Relaxed structures from a DFT study of P at the coincidence interface of Ru(0001) with Si-terminated 3C-SiC(111)

They can include metastable forms and reference structures, such as a clean host or a free molecule. Learned potentials proposed many of the starting structures, and made any amorphous part.

A periodic cell (C36PRu84Si36), relaxed in r2SCAN with the first 30 atoms held:
157
Lattice="8.1126 4.6838 0 -8.1126 4.6838 0 0 0 25.0647" pbc="T T T"
Si 0.049 0.054 21.236
Si -2.673 1.611 21.236
Si 2.736 1.611 21.236
Si -5.365 3.158 21.236
Si 0.044 3.159 21.236
Si 5.453 3.158 21.236
Si -2.655 4.737 21.236
Si 2.754 4.737 21.236
Si 0.032 6.295 21.236
C 0.943 1.608 21.711
C -1.761 6.291 21.711
C 3.647 6.291 21.711
C -1.761 3.169 21.886
C 3.648 3.169 21.886
C -4.466 4.73 21.921
C 0.943 4.73 21.921
C 6.351 4.73 21.921
C 0.943 7.853 21.886
Ru -1.768 1.61 23.75
Ru 0.943 1.608 23.803
Ru -5.817 3.943 23.75
Ru -0.408 3.943 23.75
Ru 5 3.943 23.75
Ru -3.108 3.953 23.75
Ru 2.301 3.953 23.75
Ru -4.472 6.295 23.75
Ru -1.761 6.291 23.803
Ru 0.937 6.294 23.75
Ru 3.647 6.291 23.803
Ru -0.404 8.637 23.75
Ru -3.102 2.405 0.755
Ru -0.416 2.401 0.755
Ru 2.306 2.405 0.755
Ru -7.165 4.73 0.754
Ru -4.465 4.74 0.76
Ru -1.756 4.728 0.752
Ru 0.945 4.739 0.758
Ru 3.652 4.729 0.753
Ru 6.355 4.74 0.76
Ru -3.121 7.085 0.756
Ru -0.397 7.09 0.755
Ru 2.287 7.086 0.755
Ru -1.758 1.627 2.87
Ru 0.949 1.629 2.892
Ru -5.817 3.97 2.875
Ru -3.108 3.972 2.864
Ru -0.405 3.969 2.87
Ru 2.301 3.97 2.868
Ru 5.005 3.971 2.867
Ru -4.46 6.31 2.87
Ru -1.753 6.314 2.88
Ru 0.947 6.313 2.866
Ru 3.65 6.314 2.88
Ru -0.4 8.655 2.873
Ru -3.115 2.425 5
Ru -0.41 2.425 5.001
Ru 2.31 2.422 4.999
Ru -4.464 4.746 5.004
Ru 6.367 4.745 5.003
Ru -7.163 4.757 5.006
Ru -1.762 4.766 4.994
Ru 0.951 4.773 4.994
Ru 3.66 4.766 4.995
Ru -3.095 7.113 4.997
Ru -0.395 7.111 5.011
Ru 2.297 7.113 5.008
Ru -1.795 1.606 7.071
Ru 0.952 1.647 7.114
Ru -3.109 3.987 7.138
Ru -0.404 4.045 7.089
Ru 2.31 4.033 7.093
Ru 5.016 3.997 7.141
Ru -4.403 6.292 7.064
Ru -1.744 6.349 7.144
Ru 0.955 6.335 7.14
Ru 3.65 6.346 7.144
Ru -5.815 4.007 7.172
Ru -0.392 8.681 7.177
Ru -0.575 2.498 9.075
Ru 2.476 2.472 9.076
Ru -1.764 4.803 9.247
Ru 0.945 4.774 9.242
Ru -3.118 2.422 9.259
Ru -7.16 4.842 9.32
Ru -4.454 4.78 9.275
Ru 3.676 4.802 9.25
Ru 6.371 4.777 9.288
Ru -3.083 7.121 9.267
Ru -0.38 7.107 9.307
Ru 2.298 7.112 9.281
P 0.941 2.464 10.601
Ru -3.086 4.007 11.345
Ru -4.462 6.308 11.341
Ru -1.8 1.632 11.365
Ru -5.728 3.891 11.365
Ru 5.044 3.939 11.358
Ru -0.449 4.005 11.438
Ru 2.409 4.058 11.377
Ru -1.773 6.335 11.397
Ru 0.916 6.291 11.367
Ru 3.705 6.327 11.383
Ru -0.429 8.638 11.361
Ru 1.07 1.19 12.259
Si -2.628 1.561 13.681
Si -5.409 3.179 13.69
Si 5.403 3.166 13.675
Si -2.692 4.635 13.677
Si 2.711 4.651 13.697
Si 0.082 6.222 13.678
Si -0.031 3.186 13.763
Si -5.263 6.239 13.804
Si -0.064 9.244 13.854
C -1.773 6.245 14.243
C 3.633 6.255 14.254
C 0.913 1.567 14.36
C -1.794 3.119 14.413
C 3.646 3.139 14.412
C -4.457 4.671 14.422
C 0.94 4.681 14.409
C 6.293 4.678 14.426
C 0.929 7.771 14.425
Si 0.937 1.565 16.244
Si -1.771 6.257 16.19
Si 3.639 6.26 16.199
Si -1.777 3.132 16.267
Si 3.642 3.137 16.271
Si -4.465 4.687 16.274
Si 0.937 4.693 16.265
Si 6.326 4.694 16.282
Si 0.937 7.8 16.277
C -0.876 4.709 16.85
C -0.86 1.573 16.865
C -3.578 3.12 16.867
C 1.832 3.124 16.865
C -6.279 4.697 16.865
C 4.525 4.713 16.866
C -3.557 6.259 16.855
C 1.854 6.252 16.864
C -0.877 7.807 16.856
Si -0.858 1.588 18.744
Si -3.574 3.139 18.744
Si 1.835 3.141 18.743
Si -6.276 4.714 18.744
Si -0.871 4.72 18.734
Si 4.535 4.72 18.744
Si -3.558 6.272 18.737
Si 1.851 6.269 18.742
Si -0.871 7.823 18.738
C 0.029 3.17 19.346
C 5.437 3.17 19.347
C -8.087 4.697 19.348
C -2.678 4.698 19.347
C -5.351 6.271 19.347
C 0.056 6.271 19.346
C -2.649 1.587 19.352
C -5.378 3.167 19.351
C 2.729 4.697 19.353

A slab (C36PRu84Si36, net moment 5.7 μB), relaxed in r2SCAN with the first 30 atoms held:
157
Lattice="8.1126 4.6838 0 -8.1126 4.6838 0 0 0 35.72" pbc="T T F"
Si 0.049 0.054 14.022
Si -2.673 1.611 14.022
Si 2.736 1.611 14.022
Si -5.365 3.158 14.022
Si 0.044 3.159 14.022
Si 5.453 3.158 14.022
Si -2.655 4.737 14.022
Si 2.754 4.737 14.022
Si 0.032 6.295 14.022
C 0.943 1.608 14.496
C -1.761 6.291 14.496
C 3.647 6.291 14.496
C -1.761 3.169 14.671
C 3.648 3.169 14.671
C -4.466 4.73 14.707
C 0.943 4.73 14.707
C 6.351 4.73 14.707
C 0.943 7.853 14.671
Ru -1.768 1.61 16.535
Ru -5.817 3.943 16.535
Ru -0.408 3.943 16.535
Ru 5 3.943 16.535
Ru -3.108 3.953 16.535
Ru 2.301 3.953 16.535
Ru -4.472 6.295 16.535
Ru 0.937 6.294 16.535
Ru -0.404 8.637 16.535
Ru 0.943 1.608 16.589
Ru -1.761 6.291 16.589
Ru 3.647 6.291 16.589
P -0.858 4.728 4.76
Si 0.023 0.045 6.439
Si 2.756 1.623 6.439
Si -5.357 3.153 6.439
Si -2.654 1.619 6.544
Si 5.457 3.158 6.543
Si -0.036 3.303 6.478
Si -2.506 4.729 6.477
Si 2.731 4.729 6.544
Si -0.035 6.156 6.477
C 0.916 1.654 6.966
C -4.41 4.73 6.971
C 0.916 7.805 6.97
C 3.646 3.166 7.093
C 6.354 4.73 7.094
C 3.647 6.293 7.087
C -1.773 3.148 7.199
C 0.967 4.73 7.2
C -1.773 6.313 7.193
Si 0.933 1.625 8.931
Si -4.444 4.73 8.937
Si 0.933 7.834 8.936
Si 3.645 3.164 9.002
Si 6.357 4.73 9.003
Si -1.766 6.301 9.045
Si 3.645 6.296 8.996
Si -1.766 3.16 9.052
Si 0.954 4.73 9.053
C -6.27 4.733 9.517
C -0.845 1.602 9.613
C -3.576 3.17 9.612
C 1.843 3.153 9.613
C -0.862 4.734 9.643
C 4.546 4.733 9.603
C -3.57 6.286 9.612
C 1.849 6.304 9.613
C -0.851 7.855 9.613
Si -0.848 1.604 11.509
Si -3.573 3.17 11.508
Si 1.842 3.157 11.509
Si -6.27 4.733 11.469
Si -0.862 4.733 11.525
Si 4.547 4.733 11.505
Si -3.568 6.286 11.508
Si 1.848 6.301 11.508
Si -0.853 7.853 11.508
C 0.041 0.034 12.11
C -2.646 1.607 12.11
C 2.757 1.598 12.11
C -5.377 3.19 12.11
C 0.037 3.181 12.12
C 5.446 3.181 12.11
C -2.675 4.717 12.121
C 2.735 4.718 12.11
C 0.059 6.292 12.121
Ru -3.105 2.398 18.617
Ru -0.42 2.395 18.618
Ru 2.304 2.398 18.617
Ru -7.168 4.721 18.618
Ru -4.466 4.733 18.62
Ru -1.759 4.72 18.618
Ru 0.943 4.733 18.62
Ru 3.649 4.72 18.618
Ru 6.35 4.733 18.62
Ru -3.124 7.079 18.617
Ru -0.4 7.082 18.617
Ru 2.284 7.079 18.617
Ru -1.762 1.612 20.745
Ru -5.82 3.954 20.746
Ru -3.115 3.954 20.745
Ru -0.412 3.954 20.746
Ru 2.293 3.954 20.745
Ru 4.996 3.954 20.746
Ru -4.466 6.296 20.746
Ru 0.942 6.296 20.745
Ru -0.411 8.637 20.745
Ru 0.941 1.612 20.759
Ru -1.764 6.296 20.759
Ru 3.645 6.295 20.759
Ru -3.114 2.396 22.89
Ru -0.415 2.397 22.89
Ru 2.295 2.396 22.89
Ru -7.174 4.733 22.89
Ru -4.469 4.737 22.895
Ru -1.765 4.733 22.89
Ru 0.939 4.737 22.895
Ru 3.643 4.733 22.89
Ru 6.348 4.737 22.895
Ru -3.12 7.08 22.89
Ru -0.409 7.08 22.89
Ru 2.289 7.08 22.89
Ru -1.765 1.617 25.027
Ru 0.939 1.616 25.026
Ru -5.821 3.958 25.027
Ru -3.116 3.958 25.027
Ru -0.413 3.958 25.027
Ru 2.292 3.958 25.027
Ru 4.995 3.958 25.027
Ru -4.469 6.301 25.027
Ru -1.765 6.3 25.026
Ru 0.939 6.301 25.027
Ru 3.643 6.3 25.026
Ru -0.412 8.642 25.027
Ru -3.115 2.399 27.163
Ru -0.411 2.4 27.163
Ru 2.293 2.399 27.163
Ru -7.172 4.742 27.163
Ru -4.467 4.742 27.165
Ru -1.763 4.742 27.163
Ru 0.941 4.742 27.165
Ru 3.645 4.742 27.163
Ru 6.35 4.742 27.165
Ru -3.115 7.084 27.163
Ru -0.411 7.083 27.163
Ru 2.293 7.084 27.163
Ru -1.763 1.621 29.209
Ru 0.941 1.62 29.211
Ru -5.82 3.962 29.209
Ru -3.114 3.961 29.209
Ru -0.412 3.962 29.209
Ru 2.294 3.961 29.209
Ru 4.997 3.962 29.209
Ru -4.467 6.305 29.209
Ru -1.763 6.304 29.211
Ru 0.942 6.305 29.209
Ru 3.645 6.304 29.211
Ru -0.41 8.645 29.209

A slab (C36PRu84Si36, net moment 5.7 μB), relaxed in r2SCAN with the first 30 atoms held:
157
Lattice="8.1126 4.6838 0 -8.1126 4.6838 0 0 0 35.72" pbc="T T F"
Si 0.049 0.054 14.022
Si -2.673 1.611 14.022
Si 2.736 1.611 14.022
Si -5.365 3.158 14.022
Si 0.044 3.159 14.022
Si 5.453 3.158 14.022
Si -2.655 4.737 14.022
Si 2.754 4.737 14.022
Si 0.032 6.295 14.022
C 0.943 1.608 14.496
C -1.761 6.291 14.496
C 3.647 6.291 14.496
C -1.761 3.169 14.671
C 3.648 3.169 14.671
C -4.466 4.73 14.707
C 0.943 4.73 14.707
C 6.351 4.73 14.707
C 0.943 7.853 14.671
Ru -1.768 1.61 16.535
Ru -5.817 3.943 16.535
Ru -0.408 3.943 16.535
Ru 5 3.943 16.535
Ru -3.108 3.953 16.535
Ru 2.301 3.953 16.535
Ru -4.472 6.295 16.535
Ru 0.937 6.294 16.535
Ru -0.404 8.637 16.535
Ru 0.943 1.608 16.589
Ru -1.761 6.291 16.589
Ru 3.647 6.291 16.589
P 0.944 4.73 4.72
Si 0.036 0.045 6.463
Si -2.659 1.603 6.463
Si 2.748 1.604 6.463
Si -5.365 3.172 6.463
Si 5.452 3.174 6.463
Si 0.129 3.32 6.514
Si -2.666 4.729 6.463
Si 2.571 4.729 6.515
Si 0.129 6.14 6.514
C 0.94 1.642 7.026
C -1.729 3.183 7.03
C 3.619 3.189 7.03
C -1.729 6.277 7.026
C 3.619 6.271 7.026
C 0.94 7.817 7.031
C -4.465 4.73 7.066
C 6.352 4.73 7.073
C 0.943 4.73 7.436
Si 0.944 1.62 8.965
Si -1.75 3.176 8.971
Si 3.636 3.174 8.971
Si -4.465 4.73 8.971
Si 6.352 4.73 8.979
Si -1.751 6.285 8.965
Si 3.637 6.285 8.965
Si 0.944 7.84 8.971
Si 0.944 4.73 9.2
C -0.854 1.611 9.585
C -3.563 3.162 9.57
C -6.274 4.733 9.57
C 4.543 4.733 9.585
C -3.558 6.295 9.57
C -0.859 7.846 9.585
C 1.858 3.139 9.658
C -0.891 4.734 9.658
C 1.864 6.317 9.658
Si -0.856 1.61 11.494
Si 1.854 3.147 11.532
Si -3.565 3.164 11.49
Si -6.271 4.733 11.49
Si -0.883 4.733 11.532
Si 4.545 4.733 11.494
Si -3.559 6.293 11.49
Si 1.859 6.31 11.532
Si -0.86 7.848 11.494
C 0.032 0.035 12.104
C -2.647 1.605 12.104
C -5.366 3.195 12.119
C 0.035 3.182 12.119
C 5.445 3.183 12.104
C -2.686 4.717 12.119
C 2.739 4.717 12.119
C -5.344 6.278 12.119
C 0.057 6.291 12.119
Ru -3.104 2.395 18.617
Ru -0.42 2.392 18.617
Ru 2.304 2.395 18.617
Ru -7.168 4.718 18.617
Ru -4.466 4.731 18.62
Ru -1.759 4.718 18.618
Ru 0.943 4.73 18.62
Ru 3.649 4.718 18.618
Ru 6.351 4.73 18.619
Ru -3.124 7.076 18.617
Ru -0.4 7.079 18.617
Ru 2.284 7.076 18.617
Ru -1.762 1.607 20.745
Ru -5.82 3.948 20.746
Ru -3.115 3.948 20.745
Ru -0.411 3.948 20.746
Ru 2.294 3.948 20.744
Ru 4.997 3.948 20.746
Ru -4.466 6.291 20.745
Ru 0.942 6.29 20.745
Ru -0.411 8.632 20.744
Ru 0.941 1.606 20.759
Ru -1.763 6.29 20.759
Ru 3.645 6.29 20.759
Ru -3.113 2.388 22.889
Ru -0.414 2.388 22.889
Ru 2.296 2.388 22.889
Ru -7.172 4.725 22.889
Ru -4.468 4.728 22.895
Ru -1.764 4.725 22.889
Ru 0.94 4.728 22.895
Ru 3.644 4.725 22.889
Ru 6.349 4.728 22.895
Ru -3.119 7.072 22.889
Ru -0.408 7.072 22.889
Ru 2.29 7.072 22.889
Ru -1.763 1.606 25.026
Ru 0.941 1.605 25.025
Ru -5.82 3.947 25.026
Ru -3.115 3.947 25.026
Ru -0.412 3.947 25.027
Ru 2.294 3.947 25.026
Ru 4.997 3.947 25.027
Ru -4.468 6.29 25.026
Ru -1.764 6.289 25.025
Ru 0.941 6.29 25.026
Ru 3.645 6.289 25.025
Ru -0.41 8.631 25.026
Ru -3.114 2.386 27.162
Ru -0.41 2.387 27.162
Ru 2.294 2.386 27.162
Ru -7.17 4.729 27.162
Ru -4.466 4.729 27.165
Ru -1.762 4.729 27.162
Ru 0.943 4.729 27.164
Ru 3.646 4.729 27.162
Ru 6.351 4.729 27.164
Ru -3.114 7.071 27.162
Ru -0.41 7.07 27.162
Ru 2.295 7.071 27.162
Ru -1.761 1.607 29.208
Ru 0.942 1.606 29.21
Ru -5.819 3.948 29.208
Ru -3.113 3.947 29.208
Ru -0.411 3.948 29.208
Ru 2.295 3.947 29.208
Ru 4.998 3.948 29.208
Ru -4.466 6.291 29.208
Ru -1.762 6.29 29.21
Ru 0.943 6.29 29.208
Ru 3.646 6.29 29.21
Ru -0.409 8.631 29.208

A slab (C36PRu84Si36, net moment 8.7 μB), relaxed in r2SCAN with the first 30 atoms held:
157
Lattice="8.1126 4.6838 0 -8.1126 4.6838 0 0 0 35.72" pbc="T T F"
Si 0.049 0.054 14.022
Si -2.673 1.611 14.022
Si 2.736 1.611 14.022
Si -5.365 3.158 14.022
Si 0.044 3.159 14.022
Si 5.453 3.158 14.022
Si -2.655 4.737 14.022
Si 2.754 4.737 14.022
Si 0.032 6.295 14.022
C 0.943 1.608 14.496
C -1.761 6.291 14.496
C 3.647 6.291 14.496
C -1.761 3.169 14.671
C 3.648 3.169 14.671
C -4.466 4.73 14.707
C 0.943 4.73 14.707
C 6.351 4.73 14.707
C 0.943 7.853 14.671
Ru -1.768 1.61 16.535
Ru -5.817 3.943 16.535
Ru -0.408 3.943 16.535
Ru 5 3.943 16.535
Ru -3.108 3.953 16.535
Ru 2.301 3.953 16.535
Ru -4.472 6.295 16.535
Ru 0.937 6.294 16.535
Ru -0.404 8.637 16.535
Ru 0.943 1.608 16.589
Ru -1.761 6.291 16.589
Ru 3.647 6.291 16.589
Si 0.041 0.045 6.496
Si -2.661 1.607 6.496
Si 2.747 1.607 6.496
Si -5.367 3.17 6.496
Si 0.041 3.17 6.496
Si 5.45 3.17 6.496
Si -2.663 4.729 6.496
Si 2.745 4.729 6.496
Si 0.043 6.291 6.496
C 0.943 1.608 7.087
C -1.761 3.169 7.092
C 3.647 3.169 7.092
C -4.465 4.73 7.093
C 0.943 4.73 7.093
C 6.352 4.73 7.093
C -1.761 6.291 7.086
C 3.647 6.291 7.087
C 0.943 7.853 7.092
Si 0.943 1.608 8.992
Si -1.761 3.169 8.998
Si 3.647 3.169 8.998
Si -4.465 4.73 8.999
Si 0.943 4.73 8.999
Si 6.352 4.73 8.999
Si -1.761 6.292 8.992
Si 3.647 6.291 8.992
Si 0.943 7.853 8.998
C -0.856 1.608 9.605
C -3.565 3.165 9.605
C 1.843 3.165 9.605
C -6.27 4.733 9.605
C -0.862 4.733 9.605
C 4.546 4.733 9.605
C -3.56 6.292 9.605
C 1.849 6.292 9.605
C -0.861 7.849 9.605
Si -0.856 1.608 11.506
Si -3.565 3.166 11.505
Si 1.843 3.166 11.505
Si -6.27 4.733 11.506
Si -0.862 4.733 11.506
Si 4.547 4.733 11.506
Si -3.56 6.292 11.506
Si 1.848 6.292 11.505
Si -0.861 7.849 11.506
C 0.032 0.034 12.114
C -2.647 1.605 12.114
C 2.761 1.605 12.114
C -5.372 3.183 12.114
C 0.036 3.184 12.114
C 5.444 3.183 12.114
C -2.672 4.718 12.114
C 2.736 4.718 12.114
C 0.058 6.289 12.114
Ru -3.102 2.397 18.617
Ru -0.419 2.394 18.617
Ru 2.305 2.397 18.617
Ru -7.167 4.718 18.618
Ru -4.464 4.732 18.619
Ru -1.758 4.718 18.618
Ru 0.944 4.731 18.614
Ru 3.65 4.719 18.618
Ru 6.353 4.731 18.619
Ru -3.124 7.077 18.618
Ru -0.399 7.08 18.617
Ru 2.285 7.077 18.617
Ru -1.76 1.61 20.745
Ru -5.819 3.95 20.746
Ru -3.111 3.949 20.745
Ru 4.999 3.949 20.746
Ru -4.463 6.293 20.745
Ru -0.407 8.634 20.745
Ru 0.944 1.608 20.755
Ru -0.408 3.95 20.753
Ru 2.295 3.95 20.751
Ru -1.76 6.292 20.755
Ru 0.945 6.291 20.752
Ru 3.648 6.292 20.755
Ru -3.109 2.391 22.888
Ru -0.412 2.389 22.893
Ru 2.299 2.389 22.894
Ru -7.169 4.726 22.887
Ru -4.464 4.731 22.89
Ru -1.762 4.727 22.893
Ru 0.944 4.731 22.889
Ru 3.649 4.727 22.894
Ru 6.352 4.731 22.89
Ru -3.117 7.075 22.887
Ru -0.407 7.075 22.894
Ru 2.294 7.075 22.894
Ru -1.757 1.61 25.026
Ru 0.944 1.608 25.013
Ru -5.814 3.948 25.027
Ru -3.109 3.952 25.026
Ru -0.405 3.952 25.03
Ru 2.295 3.951 25.029
Ru 4.999 3.952 25.027
Ru -4.466 6.293 25.026
Ru -1.76 6.292 25.013
Ru 0.944 6.29 25.029
Ru 3.649 6.292 25.014
Ru -0.408 8.632 25.026
Ru 0.947 4.732 27.148
Ru -3.104 2.393 27.16
Ru -0.407 2.392 27.165
Ru 2.3 2.392 27.165
Ru -7.166 4.726 27.161
Ru -4.461 4.732 27.16
Ru -1.757 4.73 27.165
Ru 3.649 4.73 27.165
Ru 6.355 4.733 27.16
Ru -3.115 7.077 27.161
Ru -0.404 7.074 27.165
Ru 2.296 7.074 27.165
Ru -1.765 1.627 29.21
Ru 0.947 1.572 29.2
Ru -5.833 3.95 29.21
Ru -3.099 3.935 29.21
Ru 4.991 3.936 29.21
Ru -4.454 6.311 29.211
Ru -1.79 6.313 29.2
Ru 3.685 6.313 29.199
Ru -0.387 8.633 29.211
Ru -0.512 3.89 29.275
Ru 2.405 3.89 29.275
Ru 0.947 6.416 29.275
P 0.947 4.732 30.823

A slab (C36PRu83Si36, net moment 8.7 μB), relaxed in r2SCAN with the first 30 atoms held:
156
Lattice="8.1126 4.6838 0 -8.1126 4.6838 0 0 0 35.72" pbc="T T F"
Si 0.049 0.054 14.022
Si -2.673 1.611 14.022
Si 2.736 1.611 14.022
Si -5.365 3.158 14.022
Si 0.044 3.159 14.022
Si 5.453 3.158 14.022
Si -2.655 4.737 14.022
Si 2.754 4.737 14.022
Si 0.032 6.295 14.022
C 0.943 1.608 14.496
C -1.761 6.291 14.496
C 3.647 6.291 14.496
C -1.761 3.169 14.671
C 3.648 3.169 14.671
C -4.466 4.73 14.707
C 0.943 4.73 14.707
C 6.351 4.73 14.707
C 0.943 7.853 14.671
Ru -1.768 1.61 16.535
Ru -5.817 3.943 16.535
Ru -0.408 3.943 16.535
Ru 5 3.943 16.535
Ru -3.108 3.953 16.535
Ru 2.301 3.953 16.535
Ru -4.472 6.295 16.535
Ru 0.937 6.294 16.535
Ru -0.404 8.637 16.535
Ru 0.943 1.608 16.589
Ru -1.761 6.291 16.589
Ru 3.647 6.291 16.589
Si 0.041 0.046 6.496
Si -2.661 1.608 6.496
Si 2.747 1.608 6.496
Si -5.367 3.17 6.496
Si 0.041 3.17 6.496
Si 5.45 3.17 6.496
Si -2.663 4.729 6.496
Si 2.745 4.729 6.496
Si 0.043 6.291 6.496
C 0.943 1.608 7.086
C -1.761 3.169 7.092
C 3.647 3.169 7.092
C -4.465 4.73 7.093
C 0.943 4.73 7.093
C 6.351 4.73 7.093
C -1.761 6.292 7.086
C 3.647 6.292 7.086
C 0.943 7.853 7.092
Si 0.943 1.608 8.991
Si -1.761 3.169 8.997
Si 3.647 3.169 8.997
Si -4.465 4.73 8.998
Si 0.943 4.73 8.998
Si 6.351 4.73 8.998
Si -1.761 6.292 8.991
Si 3.647 6.291 8.991
Si 0.943 7.853 8.997
C -0.856 1.608 9.605
C -3.565 3.165 9.605
C 1.843 3.165 9.605
C -6.271 4.734 9.605
C -0.862 4.733 9.605
C 4.546 4.733 9.605
C -3.56 6.292 9.605
C 1.848 6.292 9.605
C -0.861 7.849 9.605
Si -0.856 1.608 11.505
Si -3.565 3.166 11.505
Si 1.843 3.166 11.505
Si -6.27 4.733 11.505
Si -0.862 4.733 11.506
Si 4.547 4.733 11.505
Si -3.56 6.292 11.506
Si 1.848 6.292 11.505
Si -0.861 7.85 11.505
C 0.032 0.034 12.114
C -2.647 1.605 12.114
C 2.761 1.606 12.114
C -5.373 3.184 12.114
C 0.036 3.183 12.114
C 5.444 3.183 12.114
C -2.672 4.718 12.114
C 2.736 4.718 12.114
C 0.057 6.289 12.114
Ru -3.105 2.396 18.618
Ru -0.419 2.392 18.614
Ru 2.303 2.396 18.614
Ru -7.168 4.72 18.614
Ru -4.467 4.732 18.62
Ru -1.76 4.719 18.619
Ru 0.942 4.73 18.62
Ru 3.649 4.719 18.619
Ru 6.351 4.731 18.619
Ru -3.125 7.077 18.619
Ru -0.4 7.08 18.618
Ru 2.284 7.077 18.618
Ru -1.761 1.606 20.743
Ru 2.292 3.95 20.743
Ru -5.819 3.951 20.744
Ru -3.116 3.951 20.746
Ru -0.411 3.95 20.744
Ru 4.998 3.951 20.747
Ru -4.467 6.29 20.744
Ru 0.942 6.291 20.746
Ru -0.412 8.636 20.743
Ru 0.941 1.608 20.773
Ru -1.763 6.292 20.757
Ru 3.645 6.292 20.757
Ru -3.115 2.389 22.888
Ru -0.415 2.39 22.887
Ru 2.294 2.39 22.887
Ru -7.173 4.727 22.887
Ru -4.468 4.729 22.904
Ru -1.765 4.728 22.888
Ru 0.939 4.732 22.904
Ru 3.643 4.729 22.888
Ru 6.346 4.73 22.903
Ru -3.118 7.073 22.888
Ru -0.411 7.073 22.888
Ru 2.29 7.074 22.888
Ru -1.77 1.606 25.019
Ru 0.939 1.608 25.03
Ru -5.819 3.948 25.019
Ru -3.119 3.95 25.035
Ru -0.413 3.953 25.019
Ru 2.291 3.953 25.019
Ru 4.996 3.95 25.036
Ru -4.467 6.29 25.019
Ru -1.766 6.292 25.023
Ru 0.938 6.291 25.035
Ru 3.642 6.291 25.023
Ru -0.418 8.632 25.019
Ru -0.416 2.391 27.133
Ru 2.294 2.391 27.133
Ru -7.174 4.728 27.133
Ru -3.114 2.385 27.169
Ru -4.468 4.731 27.165
Ru -1.76 4.729 27.17
Ru 0.939 4.733 27.165
Ru 3.638 4.731 27.171
Ru 6.346 4.731 27.166
Ru -3.12 7.069 27.17
Ru -0.415 7.078 27.169
Ru 2.293 7.079 27.17
P 0.939 1.606 29.103
Ru -1.793 1.619 29.223
Ru -5.821 3.926 29.223
Ru -3.12 3.951 29.217
Ru -0.435 3.964 29.223
Ru 2.311 3.966 29.223
Ru 4.995 3.951 29.217
Ru -4.445 6.302 29.223
Ru -1.766 6.291 29.209
Ru 0.938 6.291 29.217
Ru 3.642 6.292 29.209
Ru -0.42 8.604 29.223
